Relaxed crystal structures

ZrNiBi (F-43m), relaxed in r2SCAN+rVV10:
{"group": "F-43m", "cell": {"a": 6.216}, "sites": [["Zr", "4a", 0, 0, 0], ["Ni", "4c", 0.25, 0.25, 0.25], ["Bi", "4b", 0.5, 0.5, 0.5]]}

ZrNiPb (F-43m), relaxed in r2SCAN+rVV10:
{"group": "F-43m", "cell": {"a": 6.173}, "sites": [["Zr", "4a", 0, 0, 0], ["Ni", "4c", 0.25, 0.25, 0.25], ["Pb", "4b", 0.5, 0.5, 0.5]]}
